Relaxed structures from a DFT study of these cases:
- MoCl5 adsorbed on a full inhibitor layer of octylphosphonic acid (bound by OctPO3H2 + NH2* → PC8H18O3* + NH3; 4.3 per nm²) on amorphous Si3N4 with 4.3 NH2 and 4.3 NH per nm²
- the reaction [C8H17O3P]H* + MoCl5 → [C8H17O3P]MoCl4* + HCl at a full inhibitor layer of octylphosphonic acid (bound by OctPO3H2 + NH2* → PC8H18O3* + NH3; 4.3 per nm²) on amorphous Si3N4 with 4.3 NH2 and 4.3 NH per nm²
- the reaction N-H* + MoCl5 → N-MoCl4* + HCl at a full inhibitor layer of octylphosphonic acid (bound by OctPO3H2 + NH2* → PC8H18O3* + NH3; 4.3 per nm²) on amorphous Si3N4 with 4.3 NH2 and 4.3 NH per nm²
- MoCl5 adsorbed on a full inhibitor layer of octylphosphonic acid (bound by OctPO3H2 + NH2* → PC8H18O3* + NH3; 4.3 per nm²), less one molecule per cell, on amorphous Si3N4 with 4.3 NH2 and 4.3 NH per nm²
- the reaction [C8H17O3P]H* + MoCl5 → [C8H17O3P]MoCl4* + HCl at a full inhibitor layer of octylphosphonic acid (bound by OctPO3H2 + NH2* → PC8H18O3* + NH3; 4.3 per nm²), less one molecule per cell, on amorphous Si3N4 with 4.3 NH2 and 4.3 NH per nm²
- the reaction N-H* + MoCl5 → N-MoCl4* + HCl at a full inhibitor layer of octylphosphonic acid (bound by OctPO3H2 + NH2* → PC8H18O3* + NH3; 4.3 per nm²), less one molecule per cell, on amorphous Si3N4 with 4.3 NH2 and 4.3 NH per nm²

They can include metastable forms and reference structures, such as a clean host or a free molecule. Learned potentials proposed many of the starting structures, and made any amorphous part.

A slab (C40Cl5H108MoN41O15P5Si31, net moment 1 μB), relaxed in r2SCAN+rVV10 with the first 39 atoms held:
246
Lattice="10.7284 0 0 0.5929 10.8538 0 0 0 35" pbc="T T F"
H 2.188 4.547 6
H 5.754 2.33 6.18
H 10.494 4.261 6.169
H 3.997 7.335 6.398
H 6.981 8.052 6.418
H 3.483 2.948 6.589
H 6.258 10.457 6.727
H 5.228 4.859 6.786
Si 1.007 4.577 6.898
H 1.956 8.568 7.009
H 10.335 1.802 7.178
N 3.734 6.919 7.282
Si 5.192 1.868 7.478
N 3.711 2.662 7.536
N 8.811 6.255 7.483
H 2.967 10.382 7.474
N 5.474 0.144 7.553
H 8.732 0.884 7.606
H 11.187 8.916 7.608
N 0.959 6.191 7.706
Si 7.428 7.49 7.714
N 8.138 0.096 7.828
Si 4.791 5.75 7.882
Si 2.231 7.385 7.867
N 10.335 8.554 8.019
N 1.193 3.546 8.275
Si 10.277 6.88 8.401
N 3.258 10.443 8.433
Si 10.619 2.415 8.501
N 6.178 6.616 8.522
Si 6.697 0.455 8.707
N 6.376 2.136 8.839
Si 2.889 3.427 8.774
Si 9.291 9.658 8.783
Si 8.696 4.95 8.914
N 7.897 8.588 8.904
N 9.094 3.269 8.985
N 3.942 4.813 9.137
N 2.371 7.853 9.543
Si 2.261 0.794 9.619
N 0.54 1.148 9.562
Si 3.487 9.254 9.622
N 9.795 5.965 9.794
Si 7.483 3.039 9.865
N 7.275 4.749 9.89
N 3.078 2.261 9.999
N 4.98 8.645 10.024
Si 6.637 8.919 10.035
Si 6.418 6.203 10.217
N 7.098 10.53 10.332
N 9.631 10.553 10.306
Si 3.94 5.066 10.833
N 3.392 10.534 10.808
Si 10.498 0.318 10.892
Si 1.976 7.029 11.071
N 7.019 7.599 11.106
N 2.293 5.317 11.228
N 5 6.287 11.209
N 7.752 2.53 11.528
Si 10.015 5.757 11.465
Si 8.409 10.349 11.499
Si 3.657 2.454 11.63
Si 4.711 7.927 11.631
N 0.927 9.714 11.596
N 4.655 3.791 11.675
N 0.39 7.062 11.723
N 10.515 4.139 11.858
N 4.747 1.241 12.139
N 3.019 7.966 12.117
Si 4.386 10.702 12.244
N 10.466 1.385 12.279
Si 9.422 2.792 12.324
Si 10.612 8.57 12.317
N 8.962 8.869 12.329
Si 1.451 4.266 12.353
N 8.732 6.068 12.546
Si 7.911 7.536 12.541
Si 6.427 1.739 12.586
N 2.193 2.711 12.565
H 4.778 4.151 12.637
N 5.235 9.259 12.629
Si 2.185 9.375 12.703
N 7.377 0.368 12.871
Si 1.275 1.402 13.223
H 8.447 5.389 13.247
N 2.905 10.824 13.262
H 5.333 9.106 13.633
O 1.525 5.057 13.819
N 0.89 8.688 13.839
H 7.927 10.762 13.771
O 9.126 3.137 13.881
O 7.094 7.624 13.948
O 6.144 2.472 14.032
O 4.085 5.189 14.012
H 1.107 7.798 14.279
H 0.657 9.385 14.622
O 0.837 1.657 14.789
P 2.818 5.151 14.778
O 3.842 1.877 14.966
O 7.569 4.609 14.952
H 2.909 7.463 15.178
P 5.34 1.798 15.263
P 8.749 3.643 15.33
O 5.828 0.38 15.428
H 3.152 3.099 15.427
H 10.098 5.619 15.379
P 6.901 7.907 15.498
O 5.668 8.866 15.55
H 7.237 5.347 15.564
H 8.427 9.763 15.592
H 5.91 9.887 15.553
H 3.021 0.763 15.667
O 2.675 3.954 15.768
C 2.567 6.615 15.781
O 11.259 10.36 15.855
P 0.886 0.64 16.031
H 0.255 4.215 15.977
C 10.018 4.723 16.006
H 1.507 6.747 16.019
H 9.208 8.241 16.033
O 2.366 0.144 16.133
C 8.292 8.83 16.144
O 8.506 2.501 16.226
O 6.688 6.626 16.221
H 5.376 3.861 16.372
C 5.613 2.838 16.687
H 4.435 6.318 16.803
H 6.667 2.798 16.947
C 3.399 6.56 17.062
H 1.07 2.63 17.227
H 3.728 8.683 17.211
C 0.606 1.666 17.464
H 3.688 2.341 17.549
C 9.631 5.081 17.454
H 8.615 5.493 17.481
H 8.182 0.291 17.632
H 10.259 1.832 17.566
H 10.558 7.03 17.574
C 8.001 9.137 17.625
H 3.032 5.742 17.689
H 6.956 9.453 17.727
C 3.383 7.864 17.848
C 4.729 2.429 17.869
H 9.604 4.158 18.042
H 0.882 5.702 18.042
C 10.582 6.074 18.115
H 2.357 8.114 18.148
H 5.031 1.439 18.235
H 8.096 8.212 18.204
H 9.934 9.937 18.154
C 8.88 10.227 18.224
H 2.274 0.779 18.507
H 4.632 4.451 18.567
C 1.253 1.1 18.729
H 5.288 7.463 18.729
C 4.813 3.457 18.992
H 0.721 0.203 19.062
H 6.979 3.503 19.067
C 4.281 7.741 19.07
H 4.72 9.837 19.337
H 1.774 3.05 19.447
C 10.242 6.325 19.581
H 4.004 3.279 19.709
H 9.178 6.585 19.667
H 3.937 6.903 19.692
H 10.944 8.359 19.66
C 8.492 10.481 19.676
H 7.434 10.776 19.72
C 1.3 2.14 19.841
C 6.128 3.48 19.759
H 8.663 1.636 19.862
C 4.381 8.985 19.942
H 0.284 2.431 20.136
H 10.371 5.391 20.144
H 6.307 5.594 20.095
H 1.416 7.174 20.153
C 11.078 7.426 20.225
H 8.561 9.537 20.237
H 9.8 0.381 20.317
H 6.225 2.55 20.335
H 3.387 9.256 20.322
C 8.747 0.674 20.384
H 3.063 1.299 20.734
C 6.199 4.681 20.694
H 6.333 8.52 20.703
C 2.077 1.659 21.057
C 5.338 8.755 21.104
H 8.272 4.419 21.214
H 5.242 4.782 21.224
H 1.57 0.789 21.493
H 2.777 3.597 21.624
H 5.834 10.798 21.566
C 7.316 4.604 21.72
C 10.708 7.663 21.683
H 5.02 7.858 21.65
H 11.238 9.745 21.74
H 9.624 7.821 21.756
C 8.374 0.838 21.851
H 7.361 1.253 21.932
H 7.729 6.699 21.927
C 2.266 2.752 22.1
C 5.46 9.908 22.088
H 9.436 2.682 22.182
H 10.918 6.753 22.26
H 1.771 8.675 22.327
C 0.687 8.842 22.337
H 8.917 10.699 22.313
H 1.286 3.133 22.418
H 7.144 3.738 22.372
H 4.466 10.171 22.468
H 10.339 1.243 22.611
C 7.43 5.862 22.568
C 9.342 1.697 22.652
Cl 3.243 6.152 22.841
H 7.356 9.225 22.88
H 4.01 1.863 23.005
H 6.439 6.126 22.955
C 6.384 9.561 23.249
C 3.061 2.314 23.325
H 9.389 5.384 23.354
H 2.096 0.419 23.709
C 8.412 5.709 23.721
H 5.966 8.747 23.846
C 10.933 9.07 23.764
H 9.858 9.27 23.784
H 3.338 3.2 23.907
H 6.557 10.414 23.91
C 8.914 1.856 24.105
C 2.32 1.35 24.244
H 7.919 2.305 24.172
H 0.71 9.912 24.241
H 8.555 6.646 24.265
H 8.066 4.955 24.432
H 11.104 8.183 24.381
H 1.35 1.787 24.51
H 8.872 0.887 24.608
H 9.602 2.495 24.664
Cl 1.15 5.128 25.039
Cl 3.354 8.385 25.136
Mo 3.125 6.167 25.152
H 4.058 0.553 25.27
Cl 5.077 5.089 25.275
C 3.108 1.039 25.509
H 3.338 1.956 26.059
H 2.556 0.38 26.182
Cl 2.987 6.18 27.451

A slab (C40Cl5H108MoN41O15P5Si31, net moment 1 μB), relaxed in r2SCAN+rVV10 with the first 39 atoms held:
246
Lattice="10.7284 0 0 0.5929 10.8538 0 0 0 35" pbc="T T F"
H 2.188 4.547 6
H 5.754 2.33 6.18
H 10.494 4.261 6.169
H 3.997 7.335 6.398
H 6.981 8.052 6.418
H 3.483 2.948 6.589
H 6.258 10.457 6.727
H 5.228 4.859 6.786
Si 1.007 4.577 6.898
H 1.956 8.568 7.009
H 10.335 1.802 7.178
N 3.734 6.919 7.282
Si 5.192 1.868 7.478
N 3.711 2.662 7.536
N 8.811 6.255 7.483
H 2.967 10.382 7.474
N 5.474 0.144 7.553
H 8.732 0.884 7.606
H 11.187 8.916 7.608
N 0.959 6.191 7.706
Si 7.428 7.49 7.714
N 8.138 0.096 7.828
Si 4.791 5.75 7.882
Si 2.231 7.385 7.867
N 10.335 8.554 8.019
N 1.193 3.546 8.275
Si 10.277 6.88 8.401
N 3.258 10.443 8.433
Si 10.619 2.415 8.501
N 6.178 6.616 8.522
Si 6.697 0.455 8.707
N 6.376 2.136 8.839
Si 2.889 3.427 8.774
Si 9.291 9.658 8.783
Si 8.696 4.95 8.914
N 7.897 8.588 8.904
N 9.094 3.269 8.985
N 3.942 4.813 9.137
N 2.371 7.853 9.543
Si 2.26 0.794 9.618
N 0.54 1.146 9.56
Si 3.487 9.254 9.621
N 9.795 5.965 9.794
Si 7.483 3.039 9.866
N 7.275 4.749 9.89
N 3.077 2.26 9.999
N 4.981 8.644 10.023
Si 6.638 8.919 10.035
Si 6.418 6.204 10.217
N 7.099 10.531 10.332
N 9.632 10.552 10.306
Si 3.94 5.066 10.833
N 3.393 10.534 10.806
Si 10.499 0.316 10.891
Si 1.976 7.029 11.071
N 7.02 7.6 11.107
N 2.294 5.317 11.228
N 5 6.286 11.21
N 7.751 2.531 11.53
Si 10.014 5.757 11.465
Si 8.409 10.349 11.5
Si 3.656 2.455 11.629
Si 4.712 7.927 11.631
N 0.927 9.713 11.598
N 4.655 3.791 11.675
N 0.391 7.061 11.722
N 10.514 4.14 11.858
N 4.746 1.241 12.139
N 3.02 7.965 12.117
Si 4.385 10.702 12.242
N 10.466 1.384 12.276
Si 9.423 2.791 12.323
Si 10.613 8.568 12.318
N 8.964 8.869 12.331
Si 1.45 4.267 12.352
N 8.733 6.07 12.548
Si 7.912 7.538 12.542
Si 6.424 1.739 12.589
N 2.193 2.712 12.566
H 4.777 4.151 12.637
N 5.234 9.259 12.629
Si 2.186 9.373 12.704
N 7.372 0.366 12.872
Si 1.276 1.4 13.22
H 8.448 5.392 13.25
N 2.905 10.824 13.259
H 5.338 9.111 13.633
O 1.524 5.061 13.818
N 0.894 8.682 13.84
H 7.944 10.77 13.778
O 9.133 3.128 13.883
O 7.092 7.631 13.947
O 6.137 2.472 14.034
O 4.083 5.171 14.02
H 1.112 7.792 14.279
H 0.656 9.378 14.623
O 0.838 1.651 14.786
P 2.814 5.131 14.782
O 7.585 4.613 14.944
O 3.839 1.856 14.981
H 2.912 7.438 15.222
P 5.338 1.81 15.277
P 8.761 3.642 15.33
H 3.14 3.068 15.419
H 10.118 5.613 15.379
O 5.848 0.404 15.474
P 6.91 7.912 15.5
H 7.248 5.344 15.558
O 5.687 8.884 15.56
H 8.456 9.753 15.594
H 5.935 9.905 15.573
H 3.018 0.724 15.665
O 2.655 3.923 15.755
C 2.574 6.578 15.809
O 11.239 10.36 15.846
P 0.884 0.626 16.021
H 0.265 4.208 15.989
C 10.03 4.721 16.008
H 9.222 8.218 16.018
O 2.355 0.101 16.11
H 1.516 6.708 16.059
C 8.314 8.818 16.141
O 8.512 2.507 16.232
O 6.688 6.631 16.219
H 5.364 3.91 16.317
C 5.611 2.9 16.661
H 4.454 6.271 16.809
H 6.673 2.872 16.889
C 3.419 6.496 17.083
H 1.082 2.618 17.214
H 3.739 8.615 17.261
C 0.633 1.649 17.461
C 9.629 5.081 17.45
H 8.616 5.502 17.465
H 10.289 1.805 17.596
H 10.574 7.022 17.591
C 8.04 9.118 17.625
H 8.289 0.242 17.652
H 3.715 2.624 17.67
H 3.066 5.661 17.697
H 7.007 9.469 17.734
C 4.781 2.542 17.896
C 3.396 7.787 17.889
H 9.585 4.158 18.037
H 0.873 5.682 18.084
C 10.575 6.065 18.131
H 4.966 1.499 18.186
H 2.368 8.029 18.189
H 8.104 8.183 18.193
H 10.003 9.844 18.152
C 8.959 10.169 18.232
H 2.339 0.768 18.444
C 1.325 1.083 18.702
H 5.116 4.508 18.701
H 5.296 7.377 18.784
H 7.215 2.954 18.856
H 0.809 0.181 19.047
C 5.135 3.471 19.06
C 4.289 7.667 19.115
H 4.732 9.765 19.33
H 1.892 3.017 19.423
C 10.196 6.316 19.586
H 9.14 6.607 19.639
C 6.504 3.166 19.663
H 3.933 6.843 19.749
H 10.949 8.329 19.723
C 8.589 10.421 19.688
H 7.541 10.748 19.739
C 1.407 2.113 19.817
H 4.364 3.395 19.833
H 8.836 1.544 19.864
H 7.182 5.188 19.901
C 4.393 8.93 19.958
H 0.402 2.42 20.131
H 10.274 5.373 20.145
H 1.369 7.105 20.238
H 8.631 9.472 20.242
H 9.921 0.254 20.341
H 6.434 2.245 20.254
C 11.037 7.384 20.276
H 3.4 9.213 20.333
C 8.878 0.585 20.395
C 7.08 4.288 20.522
H 3.169 1.236 20.676
H 6.337 8.457 20.721
H 8.095 4.012 20.828
C 2.194 1.609 21.016
C 5.352 8.731 21.122
H 5.256 4.965 21.43
H 1.678 0.744 21.452
H 5.876 10.789 21.476
H 2.958 3.517 21.587
C 10.621 7.603 21.724
H 5.018 7.87 21.712
C 6.253 4.644 21.753
H 9.54 7.8 21.764
C 8.499 0.778 21.856
H 7.474 1.163 21.926
H 7.121 6.598 21.949
H 11.189 9.672 21.867
C 5.515 9.925 22.049
C 2.41 2.694 22.06
H 9.45 2.685 22.171
H 10.774 6.675 22.288
H 9.074 10.652 22.346
H 1.444 3.116 22.363
H 6.101 3.746 22.37
H 1.71 8.559 22.377
C 0.629 8.741 22.418
H 4.536 10.212 22.449
H 10.459 1.307 22.557
C 9.436 1.691 22.633
C 6.878 5.752 22.601
H 8.921 4.999 22.703
Cl 3.017 6.094 22.826
H 7.433 9.27 22.805
H 4.109 1.754 22.998
C 6.475 9.623 23.192
C 3.169 2.236 23.299
H 6.131 6.13 23.308
C 8.124 5.332 23.37
H 2.14 0.37 23.669
H 6.075 8.836 23.836
H 6.672 10.502 23.811
H 3.457 3.115 23.883
C 10.913 8.913 23.863
H 9.841 9.12 23.921
H 8.523 6.163 23.958
C 9.043 1.806 24.099
H 7.905 4.511 24.057
C 2.383 1.294 24.205
H 8.009 2.147 24.199
H 11.084 7.999 24.443
H 0.715 9.725 24.365
H 1.424 1.762 24.456
H 9.118 0.837 24.599
H 9.678 2.513 24.638
Cl 1.001 4.904 24.845
Cl 3.493 8.372 24.855
Mo 2.853 6.208 25.104
H 4.088 0.464 25.258
C 3.141 0.961 25.483
Cl 4.565 5.029 25.782
H 3.372 1.871 26.043
H 2.567 0.303 26.138
Cl 1.867 6.906 27.043

A slab (C40H108N41O15P5Si31), relaxed in r2SCAN+rVV10 with the first 39 atoms held:
240
Lattice="10.7284 0 0 0.5929 10.8538 0 0 0 32.5" pbc="T T F"
H 2.188 4.547 6
H 5.754 2.33 6.18
H 10.494 4.261 6.169
H 3.997 7.335 6.398
H 6.981 8.052 6.418
H 3.483 2.948 6.589
H 6.258 10.457 6.727
H 5.228 4.859 6.786
Si 1.007 4.577 6.898
H 1.956 8.568 7.009
H 10.335 1.802 7.179
N 3.734 6.919 7.282
Si 5.192 1.868 7.478
N 3.711 2.662 7.536
N 8.811 6.255 7.483
H 2.967 10.382 7.474
N 5.474 0.144 7.553
H 8.732 0.884 7.606
H 11.187 8.916 7.608
N 0.959 6.191 7.706
Si 7.428 7.49 7.714
N 8.138 0.096 7.828
Si 4.791 5.75 7.882
Si 2.231 7.385 7.867
N 10.335 8.554 8.019
N 1.193 3.546 8.275
Si 10.277 6.88 8.401
N 3.258 10.443 8.433
Si 10.619 2.415 8.501
N 6.178 6.616 8.522
Si 6.697 0.455 8.707
N 6.376 2.136 8.839
Si 2.889 3.427 8.774
Si 9.291 9.658 8.783
Si 8.696 4.95 8.914
N 7.897 8.588 8.904
N 9.094 3.269 8.985
N 3.942 4.813 9.137
N 2.371 7.853 9.543
Si 2.26 0.794 9.619
N 0.54 1.147 9.562
Si 3.486 9.255 9.622
N 9.795 5.965 9.794
Si 7.482 3.039 9.865
N 7.275 4.749 9.891
N 3.075 2.261 10
N 4.98 8.645 10.023
Si 6.636 8.92 10.034
Si 6.418 6.203 10.216
N 7.099 10.531 10.332
N 9.632 10.552 10.307
Si 3.941 5.066 10.832
N 3.389 10.534 10.809
Si 10.498 0.317 10.893
Si 1.977 7.029 11.072
N 7.019 7.6 11.105
N 2.294 5.317 11.229
N 5 6.286 11.209
N 7.751 2.529 11.528
Si 10.016 5.757 11.465
Si 8.409 10.35 11.5
Si 3.657 2.454 11.63
Si 4.713 7.927 11.63
N 0.927 9.714 11.601
N 4.656 3.79 11.673
N 0.391 7.062 11.723
N 10.516 4.139 11.857
N 4.746 1.24 12.14
N 3.02 7.965 12.118
Si 4.384 10.701 12.245
N 10.466 1.386 12.277
Si 9.421 2.793 12.32
Si 10.613 8.569 12.319
N 8.963 8.869 12.33
Si 1.451 4.266 12.353
N 8.734 6.069 12.545
Si 7.913 7.536 12.537
Si 6.424 1.738 12.589
N 2.193 2.711 12.568
H 4.778 4.149 12.636
N 5.235 9.259 12.628
Si 2.187 9.374 12.706
N 7.374 0.366 12.873
Si 1.274 1.4 13.224
H 8.44 5.389 13.241
N 2.906 10.822 13.268
H 5.335 9.108 13.632
O 1.527 5.062 13.819
N 0.891 8.684 13.843
H 7.934 10.764 13.775
O 9.119 3.139 13.875
O 7.092 7.626 13.941
O 6.138 2.47 14.036
O 4.087 5.168 14.015
H 1.109 7.793 14.283
H 0.656 9.38 14.625
O 0.83 1.655 14.787
P 2.819 5.141 14.778
O 7.554 4.617 14.932
O 3.841 1.869 14.984
H 2.933 7.452 15.184
P 5.34 1.809 15.279
P 8.732 3.652 15.318
H 3.145 3.087 15.428
H 10.073 5.634 15.367
O 5.842 0.399 15.468
H 7.221 5.356 15.544
P 6.903 7.91 15.49
O 5.681 8.883 15.543
H 8.432 9.765 15.625
H 5.928 9.904 15.56
H 3.011 0.777 15.7
O 2.66 3.943 15.763
C 2.589 6.604 15.787
O 11.25 10.364 15.864
P 0.87 0.65 16.04
H 0.238 4.235 15.96
C 9.998 4.737 15.993
H 1.532 6.747 16.034
H 9.217 8.227 16.014
C 8.302 8.813 16.147
O 2.351 0.165 16.169
O 8.485 2.514 16.217
O 6.675 6.629 16.208
H 5.381 3.9 16.329
C 5.608 2.886 16.678
H 4.462 6.284 16.798
H 6.662 2.846 16.942
C 3.432 6.539 17.063
H 0.997 2.675 17.168
H 3.802 8.654 17.191
C 0.559 1.71 17.444
C 9.617 5.092 17.443
H 10.208 1.853 17.535
H 8.608 5.521 17.475
H 3.672 2.523 17.579
H 10.582 7.022 17.566
C 8.015 9.066 17.638
H 3.057 5.729 17.697
H 6.983 9.422 17.747
H 8.265 0.188 17.768
C 3.432 7.851 17.835
C 4.724 2.532 17.876
H 9.577 4.166 18.026
H 0.885 5.666 18
C 10.594 6.06 18.099
H 2.405 8.126 18.11
H 4.96 1.522 18.235
H 8.065 8.111 18.173
H 9.978 9.764 18.203
C 8.934 10.085 18.298
H 2.249 0.933 18.536
H 4.872 4.556 18.573
C 1.217 1.232 18.739
H 5.313 7.457 18.791
C 4.916 3.548 19.001
H 0.711 0.34 19.121
H 7.071 3.343 19.101
C 4.296 7.751 19.085
H 1.615 3.255 19.315
H 4.806 9.835 19.296
C 10.306 6.31 19.575
H 4.079 3.478 19.705
H 9.268 6.646 19.698
H 3.923 6.938 19.724
H 11.158 8.285 19.652
C 1.227 2.34 19.787
C 6.214 3.401 19.784
C 8.559 10.253 19.766
H 7.516 10.593 19.834
C 4.353 9.036 19.9
H 1.561 7 20.03
H 8.834 1.348 20.069
H 0.204 2.574 20.108
H 10.386 5.361 20.123
H 3.331 9.372 20.124
H 6.575 5.483 20.18
C 0.527 7.332 20.19
H 6.199 2.451 20.338
H 8.586 9.27 20.259
H 9.897 0.011 20.475
C 8.859 0.357 20.541
H 3.08 1.675 20.624
C 6.418 4.559 20.753
C 2.099 2.01 20.988
H 6.154 8.556 20.982
H 8.489 4.136 21.159
C 5.125 8.871 21.202
H 2.54 4.084 21.34
H 5.494 4.717 21.327
H 5.058 0.08 21.506
H 1.679 1.157 21.536
C 7.571 4.355 21.722
C 11.037 7.572 21.677
H 1.172 9.54 21.713
H 10.004 7.904 21.85
H 4.681 8.049 21.781
C 2.3 3.189 21.933
C 8.472 0.475 22.008
H 8.102 6.413 22.018
H 7.466 0.909 22.091
H 2.3 8.258 22.101
C 5.153 10.128 22.061
H 0.416 6.624 22.218
H 4.125 10.471 22.227
H 7.374 3.464 22.333
C 1.27 8.597 22.265
H 9.575 2.285 22.385
H 4.334 2.693 22.404
H 8.992 10.321 22.44
H 1.36 3.416 22.453
C 7.812 5.552 22.632
H 10.436 0.817 22.807
C 9.45 1.295 22.84
C 3.415 2.96 22.945
H 6.869 5.831 23.118
H 9.806 4.943 23.23
H 3.894 5.039 23.191
H 6.865 9.548 23.26
C 5.845 9.917 23.4
H 3.175 2.092 23.573
C 8.873 5.284 23.69
C 1.04 8.844 23.749
C 3.694 4.168 23.829
H 10.749 9.194 23.933
H 5.308 9.179 24.002
H 5.904 10.843 23.977
H 1.726 9.595 24.147
H 5.78 3.723 24.207
C 9.001 1.446 24.287
H 8.031 1.947 24.345
H 9.1 6.178 24.275
H 1.181 7.925 24.324
H 2.794 4.415 24.405
H 8.546 4.503 24.381
H 8.893 0.468 24.766
C 4.87 3.946 24.771
H 9.713 2.029 24.875
H 4.683 3.101 25.439
H 5.069 4.823 25.389
